Relaxed structures from a DFT study of interstitial Ta in B4C (Cm)

They can include metastable forms and reference structures, such as a clean host or a free molecule. Learned potentials proposed many of the starting structures, and made any amorphous part.

A periodic cell (B96C24Ta, charge +2, net moment 1 μB), relaxed in HSE06:
121
Lattice="-4.8622 0 8.8409 -8.7521 -5.594 -0.0004 8.7521 -5.594 0.0004" pbc="T T T"
B -4.36 -8.402 0.01
B 8.64 -5.623 0.002
B -4.36 -2.81 0.003
B 0.824 -9.792 0.532
B 0.912 -7.057 0.468
B -3.49 -6.971 0.534
B -3.51 -4.254 0.525
B 5.237 -4.267 0.547
B 0.864 -4.182 0.491
B 0.861 -1.443 0.514
B 5.258 -6.982 0.57
B -1.991 -7.528 1.347
B -0.554 -6.564 1.332
B -6.36 -6.491 1.326
B 2.412 -6.514 1.301
B -6.397 -4.713 1.346
B 2.395 -4.718 1.322
B -2.014 -9.322 1.371
B -4.938 -7.487 1.432
B 3.812 -7.51 1.435
B -0.576 -4.738 1.388
B -4.964 -3.725 1.428
B -2.014 -3.745 1.353
B 3.803 -3.704 1.437
B -2.021 -1.965 1.362
B -0.605 -10.311 1.475
B -0.583 -0.96 1.502
B 0.998 -7.076 2.198
B 0.964 -4.195 2.212
B 0.937 -9.779 2.278
B -3.422 -6.977 2.284
B 5.301 -6.988 2.296
B -3.458 -4.245 2.272
B 5.302 -4.233 2.287
B 0.994 -1.439 2.271
B -2.565 -8.414 2.804
B 0.005 -5.781 2.759
B -6.929 -5.595 2.806
B 1.841 -5.632 2.752
B -2.618 -2.81 2.782
B -4.357 -8.393 2.904
B -4.392 -2.818 2.909
B -8.732 -5.581 2.967
B -0.454 -2.258 3.042
C 1.057 -8.402 3.084
C -3.295 -5.599 3.1
C 5.443 -5.61 3.117
C 1.028 -2.825 3.071
B -0.294 -8.411 3.57
B -4.636 -5.599 3.58
B 4.094 -5.602 3.581
C -1.615 -2.628 4.01
C -1.629 -8.474 4.1
C -5.983 -5.59 4.085
C 2.745 -5.591 4.086
C -0.735 -6.004 4.166
B -2.457 -11.174 4.446
B -6.8 -8.357 4.409
C -5.078 -8.392 4.388
B 1.925 -8.392 4.418
C -9.451 -5.577 4.449
B -2.354 -5.522 4.368
Ta -0.028 -4.162 4.427
C -5.101 -2.795 4.398
B -1.561 -7.106 4.887
B 2.807 -6.96 4.949
B -5.955 -4.228 4.945
B -1.568 -9.779 4.972
B -5.933 -6.937 4.95
B 2.87 -4.226 4.962
B -2 -3.826 5
B -1.567 -1.362 4.973
B -4.402 -7.471 5.746
B 0.009 -6.424 5.696
B -4.373 -9.26 5.754
B 1.37 -7.486 5.849
B -8.81 -6.49 5.805
B -2.977 -6.493 5.831
B -8.805 -4.696 5.796
B -4.473 -3.675 5.767
B -4.447 -1.88 5.774
B -2.993 -10.272 5.87
B -7.358 -7.456 5.887
B -3.061 -4.691 5.858
B -7.393 -3.697 5.861
B -3.017 -0.894 5.878
B 1.538 -3.648 6.027
B 0.362 -4.777 6.365
B -1.365 -4.12 6.642
B -5.719 -9.807 6.715
B -1.486 -9.761 6.717
B -1.481 -6.999 6.681
B -5.821 -6.939 6.698
B 2.867 -6.937 6.704
B -5.883 -4.199 6.692
B -1.499 -1.411 6.724
B -4.914 -8.366 7.206
B -9.373 -5.592 7.244
B -5.002 -2.777 7.214
B -11.181 -5.592 7.348
B -2.417 -5.604 7.295
B -6.792 -2.784 7.332
B -6.689 -8.333 7.385
B -0.651 -5.63 7.378
C -1.322 -8.369 7.511
C -5.727 -5.571 7.495
C 2.907 -5.563 7.528
C -1.346 -2.789 7.533
B 1.391 -5.396 7.666
B -2.66 -8.425 7.993
B -7.072 -5.589 7.986
B -2.692 -2.798 8.013
C -4 -8.437 8.503
C -8.406 -5.612 8.514
C -4.044 -2.805 8.504
C 0.288 -5.666 8.634
C -7.486 -8.412 8.839
C -11.937 -5.617 8.825
B -4.85 -5.614 8.792
C -3.126 -5.606 8.781
C -7.501 -2.811 8.831

A periodic cell (B96C24Ta, charge +1), relaxed in HSE06:
121
Lattice="-4.8622 0 8.8409 -8.7521 -5.594 -0.0004 8.7521 -5.594 0.0004" pbc="T T T"
B -4.362 -8.398 0.01
B -4.364 -2.811 0.005
B 0.825 -9.789 0.531
B 0.92 -7.056 0.453
B -3.49 -6.967 0.534
B 5.239 -4.264 0.546
B -3.507 -4.25 0.53
B 0.865 -4.181 0.494
B 0.851 -1.441 0.515
B 5.252 -6.983 0.57
B -1.987 -7.528 1.343
B -0.543 -6.57 1.319
B -6.372 -6.495 1.334
B 2.421 -6.513 1.285
B 2.397 -4.716 1.317
B -2.012 -9.32 1.369
B -4.94 -7.483 1.434
B 3.813 -7.513 1.433
B -6.403 -4.713 1.351
B -0.571 -4.743 1.393
B -4.963 -3.726 1.432
B -2.011 -3.737 1.356
B 3.805 -3.701 1.435
B -2.022 -1.951 1.352
B -0.605 -10.309 1.468
B -0.597 -0.953 1.48
B 1.024 -7.086 2.175
B 0.973 -4.198 2.214
B 0.926 -9.773 2.283
B -3.42 -6.973 2.284
B 5.298 -6.987 2.292
B -3.453 -4.239 2.278
B 5.304 -4.23 2.285
B 0.965 -1.436 2.276
B 0.026 -5.821 2.749
B 1.849 -5.64 2.74
B -2.563 -8.412 2.804
B -6.936 -5.595 2.807
B -2.607 -2.796 2.785
B -4.356 -8.389 2.903
B -4.387 -2.816 2.914
B -8.74 -5.577 2.96
C 1.039 -8.396 3.083
C -3.283 -5.597 3.105
C 5.44 -5.607 3.115
C 1.052 -2.838 3.082
B -0.401 -2.292 3.156
B -0.313 -8.291 3.599
B -4.623 -5.593 3.592
B 4.093 -5.608 3.581
C -1.615 -2.616 4.019
C -1.649 -8.48 4.113
C -0.686 -6.089 4.139
C -5.98 -5.589 4.081
C 2.745 -5.595 4.083
B -2.461 -11.173 4.447
B -6.796 -8.366 4.418
C -5.07 -8.389 4.391
B 1.918 -8.393 4.415
C -9.457 -5.569 4.446
B -2.302 -5.515 4.355
Ta -0.076 -4.231 4.429
C -5.105 -2.796 4.404
B -1.587 -7.115 4.902
B -5.928 -6.938 4.948
B -5.962 -4.228 4.948
B -1.574 -9.781 4.968
B 2.802 -6.963 4.951
B 2.876 -4.223 4.958
B -1.958 -3.879 4.997
B -1.569 -1.357 4.968
B 0.027 -6.433 5.695
B -4.372 -9.256 5.754
B -4.395 -7.463 5.751
B -8.811 -6.485 5.804
B -2.967 -6.479 5.84
B -8.812 -4.692 5.792
B -4.49 -3.688 5.783
B -4.452 -1.887 5.774
B -2.995 -10.273 5.87
B -7.354 -7.452 5.885
B 1.366 -7.498 5.857
B -3.075 -4.646 5.863
B -7.4 -3.7 5.86
B -3.019 -0.897 5.879
B 1.532 -3.643 6.005
B 0.362 -4.786 6.358
B -1.359 -4.12 6.646
B -5.725 -9.805 6.705
B -1.489 -9.759 6.715
B -1.474 -6.993 6.679
B -5.822 -6.938 6.694
B 2.864 -6.939 6.704
B -5.898 -4.198 6.696
B -1.499 -1.409 6.722
B -4.92 -8.366 7.202
B -9.375 -5.589 7.242
B -5.013 -2.779 7.218
B -11.183 -5.592 7.349
B -2.42 -5.597 7.287
B -6.8 -2.786 7.336
B -6.695 -8.334 7.374
B -0.653 -5.612 7.381
C -1.323 -8.368 7.512
C -5.73 -5.572 7.497
C 2.903 -5.56 7.522
C -1.349 -2.781 7.537
B 1.383 -5.407 7.663
B -2.664 -8.421 7.98
B -7.073 -5.587 7.987
B -2.698 -2.805 8.002
C -4.001 -8.438 8.494
C -8.408 -5.607 8.514
C -4.049 -2.805 8.503
C 0.284 -5.665 8.639
C -7.488 -8.411 8.836
C -11.94 -5.615 8.827
B -4.846 -5.612 8.789
C -3.123 -5.609 8.772
B 3.777 -5.617 8.839
C -7.508 -2.807 8.832

A periodic cell (B96C24Ta, net moment 1 μB), relaxed in HSE06:
121
Lattice="-4.8622 0 8.8409 -8.7521 -5.594 -0.0004 8.7521 -5.594 0.0004" pbc="T T T"
B -4.361 -8.4 0.002
B 8.647 -5.611 0.006
B -4.361 -2.811 0.003
B 0.933 -7.049 0.44
B 0.822 -9.777 0.546
B -3.487 -6.971 0.532
B -3.509 -4.251 0.53
B 5.248 -4.265 0.543
B 0.868 -4.173 0.484
B 0.86 -1.437 0.519
B 5.259 -6.978 0.564
B -1.983 -7.531 1.344
B -0.534 -6.568 1.302
B -6.368 -6.481 1.342
B 2.435 -6.504 1.272
B 2.404 -4.709 1.309
B -2.009 -9.32 1.375
B -4.941 -7.483 1.428
B 3.822 -7.509 1.425
B -6.414 -4.693 1.37
B -0.572 -4.737 1.38
B -4.962 -3.724 1.433
B -2.012 -3.736 1.354
B 3.81 -3.698 1.428
B -2.018 -1.95 1.356
B -0.605 -10.306 1.477
B -0.591 -0.953 1.483
B 1.058 -7.093 2.155
B 0.978 -4.193 2.203
B 0.898 -9.736 2.317
B -3.422 -6.979 2.279
B 5.302 -6.988 2.291
B -3.453 -4.243 2.278
B 5.306 -4.226 2.287
B 0.966 -1.429 2.284
B 0.051 -5.808 2.711
B 1.861 -5.638 2.724
B -2.552 -8.412 2.817
B -6.939 -5.578 2.815
B -2.606 -2.803 2.787
B -4.357 -8.389 2.897
B -4.388 -2.816 2.913
B -8.742 -5.567 2.967
C 0.989 -8.358 3.099
C -3.285 -5.606 3.095
C 5.439 -5.609 3.116
C 1.052 -2.844 3.085
B -0.399 -2.312 3.163
B -4.605 -5.591 3.649
B 4.093 -5.607 3.585
B -0.342 -7.888 3.706
C -1.608 -2.652 4.022
C -1.665 -8.472 4.134
C -0.564 -6.305 4.121
C -5.981 -5.584 4.091
C 2.742 -5.595 4.081
B -2.451 -11.18 4.445
B -6.806 -8.37 4.426
C -5.075 -8.386 4.388
B 1.9 -8.385 4.404
C -9.455 -5.573 4.446
B -2.317 -5.561 4.357
Ta -0.059 -4.298 4.408
C -5.11 -2.793 4.403
B -5.964 -4.217 4.947
B -1.563 -9.775 4.95
B -1.73 -7.139 4.957
B 2.8 -6.967 4.953
B -5.941 -6.936 4.952
B 2.876 -4.222 4.958
B -1.943 -3.956 4.974
B -1.566 -1.376 4.966
B -4.414 -7.455 5.749
B 0.043 -6.459 5.705
B -4.373 -9.255 5.751
B -8.813 -6.487 5.802
B -3.018 -6.442 5.834
B -8.813 -4.693 5.79
B -4.491 -3.677 5.787
B -4.455 -1.883 5.778
B -2.989 -10.276 5.864
B -7.363 -7.459 5.884
B 1.374 -7.511 5.876
B -3.106 -4.644 5.88
B -7.398 -3.704 5.858
B -3.016 -0.902 5.876
B 1.517 -3.655 5.996
B 0.384 -4.843 6.353
B -1.346 -4.14 6.633
B -5.726 -9.809 6.705
B -1.49 -9.765 6.71
B -1.463 -6.994 6.674
B -5.838 -6.943 6.694
B 2.869 -6.939 6.709
B -5.897 -4.196 6.694
B -1.498 -1.417 6.717
B -4.927 -8.368 7.199
B -9.378 -5.593 7.239
B -5.012 -2.775 7.222
B -2.427 -5.56 7.294
B -6.794 -2.791 7.341
B -6.706 -8.346 7.371
B -11.183 -5.597 7.351
B -0.701 -5.606 7.401
C -1.32 -8.375 7.513
C -5.733 -5.573 7.492
C 2.923 -5.561 7.525
C -1.336 -2.796 7.519
B 1.398 -5.436 7.634
B -2.663 -8.415 7.966
B -7.075 -5.588 7.982
B -2.696 -2.837 7.956
C -4 -8.435 8.486
C -8.409 -5.609 8.512
C -4.036 -2.795 8.499
C 0.291 -5.66 8.627
C -7.487 -8.413 8.837
C -11.936 -5.606 8.838
B -4.845 -5.607 8.781
C -3.122 -5.589 8.767
C -7.505 -2.808 8.835

A periodic cell (B96C24Ta, charge -1), relaxed in HSE06:
121
Lattice="-4.8622 0 8.8409 -8.7521 -5.594 -0.0004 8.7521 -5.594 0.0004" pbc="T T T"
B -4.348 -8.412 0.019
B 0.001 -5.587 0.006
B 0.934 -9.718 0.467
B -3.493 -6.963 0.516
B 0.875 -7.014 0.528
B 5.219 -6.961 0.498
B -3.485 -4.246 0.479
B 0.88 -4.152 0.532
B 5.274 -4.244 0.545
B 0.946 -1.44 0.481
B -6.28 -4.678 1.237
B -1.992 -1.951 1.24
B -0.489 -0.97 1.2
B -1.978 -7.496 1.343
B -6.321 -6.496 1.323
B 2.364 -6.489 1.347
B 2.382 -4.69 1.349
B -1.997 -3.734 1.335
B -0.469 -10.28 1.396
B -1.955 -9.295 1.368
B -4.922 -7.497 1.427
B 3.778 -7.503 1.394
B -0.565 -6.489 1.437
B -0.559 -4.681 1.433
B -4.912 -3.707 1.371
B 3.817 -3.708 1.445
B 1.171 -9.638 2.173
B 5.259 -7.007 2.245
B -3.44 -4.244 2.236
B -3.431 -9.798 2.292
B -7.777 -6.987 2.306
B -3.417 -6.975 2.268
B 0.933 -6.997 2.291
B 0.949 -4.148 2.286
B -6.734 -5.545 2.704
B -2.528 -8.374 2.816
B 1.812 -5.58 2.79
B -2.593 -2.853 2.779
B -4.345 -8.389 2.913
B 0.015 -5.579 2.907
B -4.381 -2.82 2.883
B -8.341 -5.264 2.981
C 1.043 -8.341 3.074
C -3.285 -5.595 3.08
C 5.372 -5.621 3.088
C 1.084 -2.794 3.101
Ta -1.349 -0.745 3.173
B -4.598 -5.598 3.62
B -0.28 -2.529 3.626
B -0.269 -8.804 3.713
B 4.071 -5.634 3.652
C -1.654 -8.32 4.121
C -5.937 -5.577 4.103
C 2.727 -5.588 4.108
C -1.698 -2.827 4.094
C -9.009 -4.698 4.211
C -5.086 -8.386 4.409
B 1.906 -8.384 4.409
B -2.445 -5.576 4.434
C -0.712 -5.58 4.404
C -5.104 -2.796 4.403
B 1.936 -2.806 4.412
B 6.006 -5.637 4.624
B -1.665 -9.734 4.882
B -5.967 -6.955 4.944
B -1.589 -7.002 4.935
B -1.582 -4.154 4.945
B 2.781 -6.962 4.96
B -5.95 -4.211 4.955
B 2.807 -4.223 4.959
B -1.798 -1.548 5.112
B -8.915 -6.613 5.717
B -4.455 -9.263 5.797
B -7.429 -7.508 5.847
B -4.457 -7.477 5.768
B -0.08 -6.489 5.763
B -8.745 -4.712 5.773
B -0.069 -4.693 5.761
B -4.447 -3.683 5.78
B -4.494 -1.903 5.82
B -3.057 -10.256 5.929
B 1.344 -7.479 5.864
B -3.023 -6.482 5.864
B -3.017 -4.673 5.871
B -7.374 -3.689 5.924
B 1.361 -3.708 5.858
B -3.131 -0.933 6.031
B -1.493 -9.774 6.67
B -5.901 -6.955 6.69
B -1.502 -7.012 6.686
B 2.852 -6.963 6.712
B -5.865 -4.208 6.705
B -1.496 -4.175 6.703
B 2.871 -4.202 6.698
B -1.539 -1.472 6.753
B -5.018 -8.365 7.216
B -9.371 -5.62 7.151
B -0.626 -5.592 7.209
B -5.012 -2.793 7.234
B -6.801 -8.388 7.33
B -11.158 -5.596 7.342
B -2.419 -5.594 7.334
B -6.785 -2.787 7.332
C -1.349 -8.393 7.502
C -5.732 -5.582 7.523
C 3.033 -5.575 7.519
C -1.334 -2.841 7.571
B -2.701 -8.373 7.938
B -7.093 -5.606 7.939
B 1.682 -5.575 7.975
B -2.688 -2.823 7.977
C -4.035 -8.352 8.468
C -8.426 -5.614 8.463
C 0.342 -5.594 8.495
C -4.027 -2.809 8.483
C -7.495 -8.395 8.831
B -0.485 -8.398 8.807
B -13.529 -5.564 8.782
C -11.813 -5.58 8.796
C -3.132 -5.585 8.825
C -7.513 -2.799 8.796

A periodic cell (B96C24Ta, charge -2, net moment 1 μB), relaxed in HSE06:
121
Lattice="-4.8622 0 8.8409 -8.7521 -5.594 -0.0004 8.7521 -5.594 0.0004" pbc="T T T"
B -4.349 -8.411 0.014
B 0.003 -5.589 0.009
B 0.919 -9.73 0.475
B -3.494 -6.964 0.51
B 0.881 -7.016 0.53
B 5.227 -6.976 0.488
B -3.493 -4.253 0.475
B 0.886 -4.154 0.533
B 5.275 -4.243 0.537
B 0.935 -1.442 0.492
B -6.282 -4.681 1.239
B -1.992 -1.954 1.222
B -0.546 -1.004 1.185
B -1.976 -7.494 1.336
B -6.335 -6.505 1.317
B 2.375 -6.49 1.347
B 2.39 -4.692 1.348
B -1.995 -3.731 1.324
B -0.476 -10.298 1.421
B -1.954 -9.293 1.363
B -4.926 -7.494 1.42
B 3.788 -7.505 1.393
B -0.558 -6.488 1.438
B -0.554 -4.681 1.433
B -4.913 -3.711 1.372
B 3.818 -3.704 1.439
B 1.182 -9.634 2.18
B 5.281 -7.01 2.225
B -3.437 -4.238 2.235
B -7.804 -6.98 2.31
B -3.419 -6.975 2.26
B 0.945 -6.993 2.294
B 5.321 -4.202 2.274
B 0.959 -4.15 2.289
B -6.726 -5.54 2.7
B -2.529 -8.373 2.803
B 1.84 -5.58 2.796
B -2.577 -2.841 2.768
B -4.345 -8.389 2.905
B 0.029 -5.577 2.906
B -4.372 -2.814 2.88
C 5.37 -5.62 3.017
B -8.321 -5.246 3.001
C 1.05 -8.335 3.08
C -3.282 -5.594 3.075
C 1.091 -2.797 3.097
Ta -1.309 -0.681 3.23
B -4.597 -5.594 3.61
B -0.26 -8.803 3.728
B -0.247 -2.463 3.659
B 4.168 -5.629 3.783
C -1.661 -8.331 4.112
C -5.93 -5.576 4.105
C 2.761 -5.59 4.111
C -1.682 -2.814 4.088
C -8.994 -4.677 4.248
C -5.084 -8.382 4.409
B 1.913 -8.382 4.414
B -2.44 -5.575 4.429
C -0.707 -5.583 4.399
C -5.102 -2.794 4.407
B 1.94 -2.805 4.407
B 5.907 -5.644 4.598
B -1.692 -9.761 4.862
B -5.968 -6.953 4.942
B -1.593 -7.011 4.93
B -1.572 -4.148 4.934
B 2.776 -6.955 4.969
B -5.944 -4.21 4.957
B 2.808 -4.226 4.96
B -1.832 -1.542 5.105
B -8.931 -6.612 5.709
B -4.458 -9.252 5.804
B -7.437 -7.508 5.844
B -4.461 -7.471 5.769
B -0.082 -6.496 5.76
B -8.73 -4.714 5.797
B -0.066 -4.697 5.756
B -4.443 -3.682 5.783
B -4.505 -1.909 5.835
B -3.068 -10.246 5.926
B 1.344 -7.487 5.869
B -3.023 -6.478 5.86
B -3.01 -4.669 5.865
B -7.364 -3.696 5.938
B 1.364 -3.709 5.856
B -3.155 -0.939 6.028
B -1.507 -9.78 6.662
B -5.907 -6.951 6.69
B -1.505 -7.015 6.682
B 2.846 -6.965 6.722
B -5.857 -4.21 6.709
B -1.491 -4.176 6.695
B 2.871 -4.199 6.697
B -1.556 -1.472 6.747
B -9.386 -5.624 7.149
B -5.023 -8.359 7.219
B -0.623 -5.596 7.203
B -5.013 -2.796 7.243
B -6.802 -8.387 7.326
B -11.181 -5.599 7.338
B -2.416 -5.592 7.328
B -6.784 -2.795 7.337
C -1.36 -8.396 7.499
C -5.735 -5.582 7.529
C 3.032 -5.567 7.516
C -1.335 -2.845 7.565
B -2.709 -8.393 7.941
B -7.107 -5.601 7.915
B 1.691 -5.596 8
B -2.686 -2.805 7.977
C -4.042 -8.358 8.473
C -8.435 -5.62 8.458
C 0.341 -5.602 8.49
C -4.024 -2.811 8.486
C -7.495 -8.392 8.825
B -13.548 -5.58 8.793
C -11.833 -5.581 8.794
C -3.129 -5.587 8.822
B -9.242 -2.814 8.802
C -7.529 -2.829 8.784

A periodic cell (B96C24Ta, charge -3), relaxed in HSE06:
121
Lattice="-4.8622 0 8.8409 -8.7521 -5.594 -0.0004 8.7521 -5.594 0.0004" pbc="T T T"
B -4.355 -8.347 0.004
B 0.001 -0.007 0.012
B 0.863 -9.758 0.532
B 0.916 -7.039 0.465
B -3.466 -6.904 0.525
B 5.244 -6.922 0.473
B -3.637 -4.204 0.501
B 5.241 -4.211 0.502
B 0.885 -1.441 0.541
B 0.786 -4.182 0.552
B -0.899 -4.787 0.905
B 2.456 -6.485 1.246
B -2.107 -3.65 1.213
B -2 -9.302 1.335
B -1.959 -7.519 1.349
B 2.354 -4.656 1.314
B -2.011 -1.868 1.323
B -0.573 -10.293 1.438
B -4.932 -7.46 1.426
B 3.821 -7.44 1.379
B -6.365 -6.479 1.351
B -0.516 -6.492 1.398
B -6.402 -4.678 1.351
B 3.796 -3.667 1.409
B -5.014 -3.637 1.407
B -0.558 -0.914 1.441
B 1.164 -7.117 2.178
B 5.3 -6.93 2.241
B -3.514 -4.152 2.229
B 0.922 -9.771 2.298
B -3.433 -6.98 2.268
B 5.312 -4.204 2.253
B 0.97 -1.433 2.295
B 0.987 -4.205 2.406
B 2.058 -5.642 2.711
B -2.537 -8.404 2.799
B -6.924 -5.587 2.797
B -2.604 -2.73 2.779
B -4.35 -8.385 2.898
B -8.728 -5.602 2.91
B -4.393 -2.75 2.894
B 0.451 -5.872 2.989
C -3.395 -5.553 3.013
C 1.042 -8.42 3.075
C 5.478 -5.575 3.076
Ta -1.282 -4.855 3.132
C 1.134 -2.77 3.115
B 4.165 -5.597 3.608
B -0.229 -3.121 3.595
B -0.265 -7.943 3.715
B -4.618 -5.545 3.719
C -1.656 -8.439 4.107
C -5.999 -5.584 4.11
C 2.843 -5.612 4.12
C -1.663 -2.755 4.073
C -0.239 -6.47 4.216
B -6.793 -8.376 4.42
C -5.069 -8.399 4.403
B 1.907 -8.385 4.415
B -11.18 -5.598 4.43
C -9.45 -5.594 4.404
C -5.105 -2.777 4.42
B -2.786 -5.519 4.562
B -1.681 -6.996 4.844
B -1.581 -9.758 4.935
B 2.806 -4.231 4.943
B -1.554 -1.429 4.937
B -5.933 -6.963 4.95
B 2.811 -6.971 4.97
B -5.972 -4.216 4.969
B -1.792 -4.038 5.08
B -0.164 -4.565 5.711
B -4.442 -9.307 5.769
B -7.375 -7.477 5.847
B -4.45 -7.522 5.781
B -8.795 -6.486 5.765
B 0.011 -6.462 5.779
B -8.814 -4.689 5.761
B -4.502 -3.672 5.838
B 1.332 -3.674 5.841
B -4.44 -1.899 5.799
B -3.002 -10.291 5.862
B 1.38 -7.482 5.927
B -3.061 -6.503 5.898
B -7.406 -3.69 5.862
B -2.994 -0.906 5.873
B -3.14 -4.635 5.993
B -1.507 -6.984 6.646
B -1.48 -9.762 6.689
B -10.225 -6.99 6.705
B -5.882 -6.983 6.665
B 2.885 -6.976 6.721
B -5.904 -4.237 6.716
B 2.859 -4.227 6.688
B -1.552 -4.107 6.733
B -0.636 -5.551 7.137
B -5.014 -8.407 7.204
B -9.292 -5.58 7.224
B -6.795 -8.381 7.316
B -11.133 -5.583 7.339
B -2.431 -5.57 7.327
B -6.802 -2.809 7.342
B -5.02 -2.796 7.251
C -5.709 -5.658 7.42
C -1.37 -8.362 7.484
C 3.015 -5.597 7.534
C -1.368 -2.736 7.567
B -2.716 -8.38 7.93
B 1.644 -5.582 7.919
B -2.71 -2.825 8.022
B -6.785 -5.326 8.401
C -4.041 -8.421 8.474
C 0.312 -5.556 8.452
C -8.321 -5.534 8.512
C -4.055 -2.809 8.525
B -4.792 -5.64 8.68
C -7.5 -8.373 8.815
B -0.532 -8.348 8.809
C -11.88 -5.591 8.826
C -3.077 -5.602 8.799
C -7.573 -2.739 8.788

A periodic cell (B96C24Ta, charge +5), relaxed in HSE06:
121
Lattice="-4.8622 0 8.8409 -8.7521 -5.594 -0.0004 8.7521 -5.594 0.0004" pbc="T T T"
B 0.878 -9.74 0.501
B -3.502 -6.966 0.496
B 0.88 -7.045 0.5
B 5.161 -6.917 0.475
B -3.588 -4.271 0.476
B 0.92 -4.181 0.499
B 5.253 -4.225 0.496
B 0.923 -1.418 0.502
B -2.155 -3.734 1.244
B -2.157 -1.868 1.241
B -1.997 -9.29 1.317
B -1.996 -7.499 1.313
B -6.313 -6.457 1.305
B 2.37 -6.518 1.319
B -6.382 -4.673 1.318
B 2.438 -4.734 1.305
B -0.565 -10.246 1.415
B -4.929 -7.484 1.414
B 3.765 -7.49 1.412
B -0.566 -6.537 1.413
B -0.555 -4.787 1.383
B -4.988 -3.698 1.412
B 3.823 -3.705 1.416
B -0.559 -0.807 1.39
B -3.419 -6.974 2.244
B 5.333 -4.215 2.245
B 0.949 -9.742 2.261
B -7.635 -6.964 2.298
B 0.948 -7.041 2.259
B 5.25 -6.936 2.256
B -3.501 -4.252 2.255
B 1.107 -4.229 2.297
Ta -0.54 -2.797 2.351
B -2.537 -8.391 2.764
B 1.861 -5.648 2.792
B -6.89 -5.542 2.794
B -2.681 -2.798 2.818
B -4.315 -8.391 2.888
B -8.72 -5.563 2.921
B 0.033 -5.628 2.919
B -4.417 -2.799 2.909
C 1.074 -8.392 3.089
C -3.298 -5.603 3.066
C 5.454 -5.588 3.07
C 1.245 -2.798 3.179
B -0.268 -8.391 3.585
B -4.633 -5.6 3.568
B 4.118 -5.587 3.568
C -1.614 -8.39 4.066
C -5.969 -5.578 4.083
C 2.781 -5.609 4.081
C -1.557 -2.796 4.13
B -6.61 -8.393 4.41
C -4.974 -8.388 4.407
B 1.939 -8.392 4.412
C -9.472 -5.578 4.377
B -2.453 -5.607 4.395
C -0.721 -5.608 4.374
B 6.3 -5.584 4.397
C -5.094 -2.796 4.404
B 0.195 -2.796 4.592
B -1.569 -9.747 4.922
B -1.565 -7.034 4.92
B 2.817 -6.964 4.943
B -5.88 -6.919 4.939
B 2.871 -4.271 4.938
B -5.934 -4.223 4.943
B -1.613 -4.18 4.936
B -1.607 -1.414 4.938
B -8.856 -6.505 5.686
B -0.046 -6.496 5.734
B -8.798 -4.694 5.733
B -0.107 -4.685 5.681
B -3 -10.284 5.842
B -4.409 -9.301 5.763
B -7.357 -7.501 5.794
B -4.407 -7.485 5.764
B 1.369 -7.478 5.833
B -2.998 -6.498 5.845
B -3.03 -4.692 5.846
B -7.384 -3.706 5.836
B -4.439 -3.697 5.768
B 1.396 -3.681 5.795
B -4.438 -1.9 5.766
B -3.028 -0.902 5.848
B -1.476 -9.771 6.667
B -5.852 -6.953 6.692
B -1.472 -7.011 6.665
B 2.879 -6.971 6.688
B -5.874 -4.215 6.687
B -1.514 -4.168 6.681
B 2.899 -4.235 6.69
B -1.514 -1.425 6.682
B -5.008 -8.392 7.209
B -9.36 -5.615 7.181
B -0.605 -5.57 7.178
B -5.003 -2.796 7.215
B -6.797 -8.391 7.316
B -11.154 -5.593 7.304
B -2.401 -5.595 7.302
B -6.807 -2.796 7.299
C -1.375 -8.389 7.474
C -5.737 -5.588 7.509
C 3.019 -5.598 7.51
C -1.363 -2.797 7.492
B -2.726 -8.39 7.939
B -7.09 -5.596 7.963
B 1.665 -5.592 7.964
B -2.709 -2.797 7.972
C -4.056 -8.392 8.484
C -8.433 -5.614 8.468
C 0.321 -5.575 8.468
C -4.051 -2.798 8.519
B -4.837 -11.168 8.801
C -7.517 -8.392 8.79
B -0.542 -8.393 8.8
C -11.865 -5.578 8.798
B -4.837 -5.619 8.8
C -3.111 -5.611 8.796
C -7.599 -2.796 8.751
B -0.493 -2.799 8.818
